Relaxed surfaces of AuNCa3 (Pm-3m)

Miller indices refer to the conventional cell with roughly a = 4.7 Å. A slab's termination, or an adsorbate's site, needn't be the most stable one. Unless it was free, the lattice is the bulk crystal's, which may come from another functional.

A (100) slab (3 Au, 9 Ca and 3 N atoms), relaxed in PBEsol with the first 5 atoms held:
15
Lattice="4.7667 0 0 0 4.7667 0 0 0 26.9367" pbc="T T F"
Au 0 0 12.277
Ca 2.383 2.383 12.277
Ca 2.383 0 14.66
Ca 0 2.383 14.66
N 2.383 2.383 14.66
Ca 2.383 2.383 7.547
Au 0 0 7.878
N 2.383 2.383 9.811
Ca 2.383 0 9.932
Ca 0 2.383 9.932
Ca 2.383 2.383 17.049
Au 0 0 17.092
N 2.383 2.383 19.343
Ca 2.383 0 19.467
Ca 0 2.383 19.467

A (110) slab (5 Au, 15 Ca and 5 N atoms), relaxed in PBEsol:
25
Lattice="4.7667 0 0 0 6.7411 0 0 0 31.8727" pbc="T T F"
Ca 2.383 1.912 7.884
Ca 0 6.498 9.033
N 2.383 0.13 9.214
Au 0 3.156 9.456
Ca 2.383 4.86 10.623
Ca 2.383 1.488 11.083
N 2.383 3.416 12.561
Ca 0 3.466 12.562
Au 0 6.737 12.607
Ca 2.383 5.181 14.18
Ca 2.383 1.829 14.322
Ca 0 0.033 15.936
N 2.383 0.08 15.936
Au 0 3.455 15.936
Ca 2.383 1.829 17.55
Ca 2.383 5.181 17.693
N 2.383 3.416 19.311
Ca 0 3.466 19.311
Au 0 6.737 19.266
Ca 2.383 1.488 20.79
Ca 2.383 4.86 21.249
Au 0 3.156 22.417
N 2.383 0.13 22.659
Ca 0 6.498 22.84
Ca 2.383 1.912 23.989

A (221) slab (14 Au, 42 Ca and 14 N atoms), relaxed in PBEsol with the first 24 atoms held:
70
Lattice="10.6586 0 0 -4.2634 12.7903 0 0 0 26.1422" pbc="T T F"
Ca 7.461 2.487 11.482
Au 6.395 5.685 11.482
Ca 5.329 8.882 11.482
Au 4.263 12.08 11.482
Ca 5.329 0 12.277
N -1.066 3.198 12.277
Ca 4.263 3.198 12.277
Ca 3.198 6.395 12.277
N -3.198 9.593 12.277
Ca 2.132 9.593 12.277
Au 2.132 0.711 13.071
Ca 1.066 3.908 13.071
Au 0 7.106 13.071
Ca -1.066 10.303 13.071
Ca 9.593 1.421 13.866
N 3.198 4.619 13.866
Ca 8.527 4.619 13.866
Ca 7.461 7.816 13.866
N 1.066 11.014 13.866
Ca 6.395 11.014 13.866
Au 6.395 2.132 14.66
Ca 5.329 5.329 14.66
Au 4.263 8.527 14.66
Ca 3.198 11.724 14.66
Ca 0.209 4.949 7.937
Ca 10.049 0.086 8.012
Ca 7.785 6.572 7.967
Ca -1.775 11.353 7.962
Au 8.59 2.798 8.614
Au 6.399 9.537 8.617
Ca 4.226 6.813 8.974
N 1.301 0.124 9.05
Ca 6.393 0.474 9.138
Ca 5.513 3.755 9.059
N -0.907 6.543 9.057
Ca 3.312 10.073 9.217
N 6.219 5.875 9.369
Ca 3.122 1.306 9.81
Ca 0.979 7.589 9.857
Au 2.245 4.362 10.097
Au 0.24 10.763 10.084
N 5.357 1.888 10.539
N 3.223 8.225 10.513
Ca 0.032 1.951 10.629
Ca -2.104 8.352 10.559
Ca -1.272 5.095 10.785
Ca -3.334 11.508 10.826
Ca 0.036 12.612 15.321
Ca 2.221 6.27 15.364
Ca 3.058 2.95 15.519
N 7.38 6.119 15.645
Ca 0.964 9.37 15.573
N 5.263 12.453 15.594
Au -2.3 9.937 16.035
Au -0.247 3.49 16.071
Ca 1.029 0.499 16.294
Ca -1.119 6.982 16.329
N 4.249 8.744 16.785
Ca 8.352 1.097 16.913
Ca 7.406 4.37 17.025
N 3.174 0.733 17.099
N 1.037 7.163 17.096
Ca 6.135 7.526 17.082
Ca 5.259 10.713 17.152
Au 4.212 4.894 17.531
Au 1.982 11.602 17.52
Ca 4.732 1.85 18.123
Ca 1.069 5.207 18.18
Ca 2.585 8.362 18.197
Ca -1.079 11.57 18.209

A (211) slab (6 Au, 18 Ca and 6 N atoms), relaxed in PBEsol with the first 12 atoms held:
30
Lattice="6.7411 0 0 0 8.2561 0 0 0 26.6959" pbc="T T F"
Ca 1.685 2.752 11.402
Ca 5.056 2.752 11.402
N 0 1.376 12.375
Au 0 5.504 12.375
Ca 3.371 5.504 12.375
Ca 1.685 0 13.348
Ca 5.056 0 13.348
Ca 0 2.752 14.321
Au 3.371 2.752 14.321
N 3.371 6.88 14.321
Ca 1.685 5.504 15.294
Ca 5.056 5.504 15.294
Ca 0.005 0.006 7.188
Ca 3.371 2.314 8.637
N 0 6.797 8.666
Au 0 2.649 8.829
Ca 1.658 5.454 9.313
Ca 5.084 5.452 9.312
N 3.371 3.99 10.209
Ca 6.739 8.21 10.437
Au 3.371 8.197 10.661
Au 0.001 0.059 16.035
Ca 3.369 0.047 16.259
N 0.001 4.266 16.487
Ca 1.713 2.804 17.384
Ca 5.028 2.802 17.383
Au 3.371 5.607 17.866
N 3.371 1.459 18.03
Ca 0.001 5.942 18.059
Ca 3.376 8.25 19.508
